Relaxed structures: amorphous Ti66La20Nb14 oxide

A learned potential made each cell by melting and quenching, and DFT then relaxed it at 0 K.

A cell of the glass, with its volume free (La7Nb5O67Ti22), relaxed in r2SCAN+rVV10:
101
Lattice="10.8006 0 0 0 10.8006 0 0 0 10.8006" pbc="T T T"
Ti 7.784 6.235 0.147
Ti 0.209 6.658 0.061
Ti 3.986 10.198 0.078
O 1.475 5.342 0.225
Ti 1.124 9.592 0.475
O 6.458 2.192 0.588
O 5.03 8.698 0.639
Nb 4.675 2.757 0.691
La 4.11 6.374 0.722
Ti 10.395 1.263 0.756
O 9.647 5.713 0.839
O 9.472 3.024 0.998
O 8.669 0.757 1.234
O 4.082 0.889 1.196
O 7.665 9.191 1.348
O 2.498 3.106 1.418
O 6.562 6.634 1.432
O 2.693 9.318 1.439
O 0.392 7.971 1.577
O 0.911 0.436 1.685
Ti 7.754 2.317 1.972
O 4.759 3.834 2.232
Nb 6.2 8.601 2.172
O 7.667 4.03 2.593
O 2.451 5.66 2.556
O 4.41 7.429 2.932
La 9.911 4.513 2.972
La 2.905 0.128 3.119
Ti 2.86 3.933 3.143
O 5.468 10.173 3.068
O 9.118 6.894 3.158
O 6.517 1.832 3.283
Ti 10.483 8.067 3.287
O 10.135 9.866 3.376
O 9.368 2.099 3.469
Ti 3.236 6.654 3.973
O 6.809 7.989 3.966
O 1.341 3.67 4.116
O 3.495 2.241 4.167
O 1.344 7.508 4.239
Nb 10.002 0.616 4.399
La 6.091 3.985 4.448
Ti 6.287 0.497 4.516
O 1.017 1.054 4.463
O 3.901 4.998 4.477
O 7.983 0.03 4.827
O 8.421 5.137 4.936
Ti 8.134 7.049 4.933
O 9.805 7.916 5.201
O 3.859 7.609 5.542
Ti 5.602 8.184 5.609
O 5.236 10.07 5.608
Nb 2.158 2.394 5.691
O 6.391 6.373 5.747
O 6.082 1.881 5.868
Ti 0.587 7.151 5.956
O 10.599 5.519 6.198
O 7.537 8.56 6.199
O 10.016 0.107 6.282
O 8.67 2.742 6.336
O 2.263 0.749 6.616
Ti 8.883 4.5 6.693
Ti 8.329 10.078 6.71
O 0.939 3.281 6.766
O 3.609 2.956 6.86
O 2.044 6.283 6.95
O 0.281 8.247 7.327
O 7.123 4.336 7.366
La 4.48 0.471 7.546
Ti 7.194 2.304 7.486
O 8.472 6.506 7.499
O 5.408 7.912 7.53
O 7.15 0.326 7.61
O 2.93 9.167 7.614
Ti 0.852 4.879 7.766
O 4.696 5.416 7.836
Ti 6.431 6.183 7.795
Nb 3.477 7.438 7.764
La 0.787 10.367 8.142
O 9.902 4.126 8.306
O 9.054 9.432 8.315
O 5.616 2.531 8.456
Ti 4.17 3.743 8.485
Ti 9.607 7.571 8.502
O 2.287 4.361 8.785
O 0.08 6.213 8.974
O 8.348 2.032 9.132
O 6.578 6.634 9.527
O 3.31 7.254 9.546
O 5.258 10.618 9.66
O 3.36 2.399 9.86
Ti 9.173 3.442 9.904
O 0.639 8.413 9.96
O 2.372 10.418 10.003
La 7.733 10.479 10.121
O 0.392 2.569 10.187
O 8.94 7.582 10.19
O 7.809 4.518 10.264
O 10.426 10.757 10.308
O 4.646 4.362 10.397
Ti 1.888 3.514 10.501

A cell of the glass, with its volume free (La7Nb5O69Ti23), relaxed in r2SCAN+rVV10:
104
Lattice="10.8979 0 0 0 10.8979 0 0 0 10.8979" pbc="T T T"
O 6.628 8.837 0.214
O 9.011 7.182 0.274
O 3.657 2.488 0.378
O 0.82 2.7 0.397
La 8.277 3.171 0.364
O 2.187 5.287 0.385
O 5.717 4.526 0.72
O 9.12 9.793 0.74
O 0.769 8.642 0.764
Nb 3.859 4.213 1.014
Ti 0.556 4.687 1.196
Ti 7.202 10.379 1.168
O 5.364 0.029 1.367
Ti 9.922 8.383 1.419
Nb 2.303 7.187 1.596
O 3.969 6.259 1.78
La 6.417 6.72 1.771
O 1.773 0.84 1.935
O 0.549 6.408 1.88
O 9.875 1.335 1.961
O 2.928 8.94 2.14
Ti 0.648 2.171 2.339
O 7.332 2.179 2.326
O 1.902 3.797 2.372
O 10.126 3.918 2.368
Ti 4.402 9.967 2.563
O 8.529 7.664 2.66
O 4.499 3.593 2.827
O 7.471 4.689 2.918
O 7.738 10.499 2.909
O 5.596 8.758 3.131
Ti 8.672 1.092 3.271
O 10.745 8.738 3.287
Ti 6.161 3.085 3.435
O 2.364 6.947 3.739
Ti 8.995 4.411 3.816
La 1.316 10.357 4.148
O 3.747 10.744 4.099
O 0.81 2.075 4.203
O 9.934 5.908 4.194
Ti 9.541 7.686 4.165
O 5.902 1.44 4.294
O 5.921 6.516 4.259
O 9.877 0.231 4.517
O 8.832 2.643 4.519
La 2.682 3.731 4.61
Ti 6.011 8.172 5.007
O 6.012 3.778 5.146
O 7.972 8.158 5.206
Ti 4.849 0.641 5.479
Nb 2.599 6.967 5.534
Ti 10.262 1.578 5.746
O 3.905 5.498 5.683
O 6.141 10.036 5.707
O 7.899 5.279 5.797
O 4.164 8.242 5.771
O 3.678 2.038 5.851
Ti 5.765 5.401 5.876
O 1.24 5.604 5.897
O 1.623 8.615 6.012
O 10.069 7.588 6.226
O 0.886 0.767 6.488
O 10.197 3.283 6.547
O 6.342 7.203 6.699
O 8.754 1.02 6.831
Nb 8.347 6.842 6.75
O 1.823 3.264 6.932
O 3.558 10.744 6.939
Ti 7.248 10.828 6.965
O 6.044 1.225 7.224
Ti 2.434 1.514 7.215
Ti 0.52 4.543 7.207
La 7.925 3.26 7.511
Ti 0.304 8.505 7.547
Ti 3.535 8.977 7.503
O 5.967 4.821 7.679
O 10.13 9.793 7.723
O 9.563 5.463 7.754
O 2.969 7.025 7.79
O 1.916 9.289 8.508
O 8.074 7.446 8.594
O 7.277 10.048 8.567
O 4.849 9.067 8.72
O 1.243 5.109 8.783
O 2.74 1.621 8.998
O 10.822 7.453 9.045
O 9.103 2.391 9.3
Ti 2.669 6.061 9.346
Ti 6.439 8.25 9.382
La 9.443 0.185 9.535
Ti 5.881 4.774 9.506
O 6.256 2.954 9.571
O 3.977 4.819 9.735
Nb 9.471 6.188 9.655
La 5.186 0.889 9.752
O 7.824 5.031 9.762
O 5.829 6.706 9.976
O 0.783 0.08 10.278
Ti 1.929 9.444 10.365
O 2.745 7.61 10.541
O 10.252 4.814 10.7
O 7.426 0.777 10.846
Ti 2.003 1.377 10.813
O 3.213 10.609 10.769

A cell of the glass, with its volume free (La6Nb4O65Ti23), relaxed in r2SCAN+rVV10:
98
Lattice="10.6934 0 0 0 10.6934 0 0 0 10.6934" pbc="T T T"
O 1.369 10.339 0.018
O 4.619 3.527 0.083
O 4.005 0.818 0.196
O 5.959 6.064 0.166
O 2.161 2.611 0.37
Ti 8.191 2.162 0.561
O 1.357 7.772 0.85
O 10.137 2.238 1.022
O 6.237 9.549 1.033
Ti 2.409 0.558 1.061
Ti 0.287 3.911 1.267
Ti 3.39 3.784 1.39
O 4.217 7.754 1.537
Ti 8.116 9.3 1.601
O 10.185 9.595 1.621
O 9.496 4.871 1.682
Nb 2.59 6.757 1.732
O 8.289 0.623 1.813
O 8.355 7.428 1.806
O 1.792 4.845 1.905
Ti 5.647 6.357 1.966
O 7.473 3.02 2.076
Ti 10.163 0.624 2.23
O 4.215 5.296 2.25
O 3.12 9.929 2.319
O 1.312 1.011 2.525
Nb 4.905 9.453 2.719
O 3.384 2.613 2.781
O 5.6 0.534 2.883
O 6.953 5.464 2.928
Ti 8.443 4.513 3.187
O 5.898 7.778 3.244
O 0.345 3.354 3.385
O 7.982 9.283 3.399
O 2.114 7.081 3.462
Nb 6.84 1.814 3.558
Ti 8.569 7.539 3.752
O 10.013 0.331 3.98
Nb 1.896 2.592 3.992
O 10.24 7.943 4.048
La 1.391 9.382 4.171
O 8.456 3.027 4.35
O 5.731 2.872 4.443
O 9.21 5.642 4.395
O 4.635 9.378 4.587
O 7.514 0.771 5.026
O 1.755 1.075 5.139
O 2.383 3.909 5.21
Ti 5.547 7.692 5.239
La 0.818 5.853 5.255
O 4.582 6.275 5.308
O 7.454 7.387 5.399
Ti 9.369 0.308 5.766
O 1.751 7.849 6.026
O 7.092 4.729 6.097
Ti 8.236 3.306 6.191
O 0.177 9.913 6.203
O 4.108 1.75 6.318
La 4.696 4.193 6.314
O 9.744 1.877 6.554
La 5.895 0.105 6.745
Ti 8.314 6.177 6.69
Ti 2.631 0.942 6.796
O 10.009 7.142 6.774
O 5.296 8.469 6.922
O 9.395 4.447 7.025
O 8.371 10.092 7.035
O 3.183 9.992 7.158
Ti 0.524 8.401 7.265
O 7.169 2.293 7.4
O 1.203 5.25 7.82
Ti 3.772 8.366 8.101
O 7.738 6.581 8.24
O 4.261 6.522 8.321
O 1.995 1.755 8.356
La 10.56 2.897 8.614
O 3.494 3.93 8.575
O 5.938 4.363 8.59
O 1.933 7.864 8.629
O 4.997 1.565 8.756
O 10.513 9.541 8.75
Ti 8.661 10.181 8.888
O 6.76 10.233 8.953
Ti 6.543 2.752 9.051
Ti 1.375 6.096 9.315
O 9.066 1.097 9.544
Ti 3.45 2.407 9.495
O 4.401 9.217 9.509
Ti 4.622 5.342 9.585
O 10.473 7.087 9.739
O 8.142 3.537 9.953
O 0.289 4.582 10.255
Ti 5.516 10.544 10.255
La 8.439 6.086 10.39
O 8.764 8.978 10.396
O 2.928 5.703 10.515
Ti 0.094 8.853 10.491
O 6.625 1.517 10.629

A cell of the glass, with its volume free (La7Nb5O67Ti22), relaxed in r2SCAN+rVV10:
101
Lattice="10.7813 0 0 0 10.7813 0 0 0 10.7813" pbc="T T T"
O 8.377 8.774 0.305
O 9.092 0.613 0.395
O 0.158 3.984 0.443
Ti 7.406 4.74 0.481
O 6.411 6.568 0.544
O 2.619 8.094 0.481
Ti 1.706 2.74 0.598
La 4.981 2.308 0.823
O 8.545 3.315 0.808
O 9.116 5.76 1.041
O 0.645 9.865 0.958
O 4.721 0.011 1.205
O 2.714 1.418 1.219
O 1.275 6.047 1.454
Ti 9.052 7.524 1.534
La 6.609 9.851 1.547
O 0.063 1.853 1.709
Ti 1.461 8.214 1.736
Ti 10.233 0.101 1.766
O 6.826 1.489 1.983
O 6.615 4.629 2.151
Ti 6.029 6.551 2.353
O 1.893 3.598 2.455
O 4.231 5.34 2.486
O 5.023 8.114 2.521
O 7.615 7.467 2.705
O 10.423 7.869 2.661
Ti 2.312 5.385 2.84
O 2.342 9.652 2.81
O 8.753 10.165 2.796
La 10.074 3.891 2.851
O 4.786 2.583 3.3
O 2.446 7.285 3.257
Ti 3.657 8.654 3.615
La 2.425 1.187 3.673
Ti 6.852 2.033 3.656
O 0.065 0.298 3.825
O 8.74 2.1 3.823
Ti 4.937 4.312 3.895
O 0.922 5.354 4.171
O 4.205 10.438 4.288
O 8.841 5.275 4.355
Nb 9.12 0.196 4.498
O 6.983 0.438 4.54
O 5.82 6.09 4.53
O 6.617 3.658 4.685
O 3.382 4.618 4.833
La 10.207 7.269 4.92
O 6.285 8.839 5.28
O 1.099 2.907 5.385
Ti 7.423 5.178 5.434
O 3.758 8.123 5.454
O 8.949 9.374 5.573
Ti 5.422 10.61 5.619
Nb 1.712 4.576 5.929
O 1.87 0.114 6.068
O 5.03 1.574 6.053
O 1.291 8.13 6.09
O 9.306 1.211 6.345
Ti 4.705 6.631 6.297
O 8.171 6.895 6.294
Ti 7.361 8.633 6.603
Ti 2.686 9.421 6.597
O 0.36 5.727 6.668
O 5.718 5.101 6.813
O 8.148 4.509 7.092
O 3.032 6.06 7.059
O 4.37 10.199 7.152
O 6.992 10.413 7.246
O 5.643 7.618 7.481
La 0.803 1.719 7.605
O 1.997 3.767 7.679
Ti 1.295 7.23 7.702
Nb 8.233 1.012 7.822
O 6.815 2.314 7.808
Nb 4.619 1.426 7.982
Ti 8.743 6.053 8.036
O 10.277 7.589 8.174
O 4.526 3.392 8.304
Ti 6.397 4.104 8.266
O 2.232 8.764 8.293
O 2.885 1.111 8.537
O 7.858 7.937 8.658
O 9.339 10.333 8.661
O 9.265 2.219 8.893
Ti 3.254 4.758 8.928
O 9.848 5.161 9.167
O 7.306 5.617 9.157
O 4.576 5.927 9.312
O 1.681 5.981 9.298
O 5.39 0.847 9.529
Ti 5.922 7.259 9.467
Ti 9.329 8.725 9.466
O 0.777 1.858 10.009
O 5.364 8.732 10.136
O 6.325 3.699 10.186
La 3.262 10.104 10.41
O 2.984 3.792 10.497
Nb 0.245 5.762 10.529
Ti 9.759 2.23 10.701
O 10.508 7.616 10.753
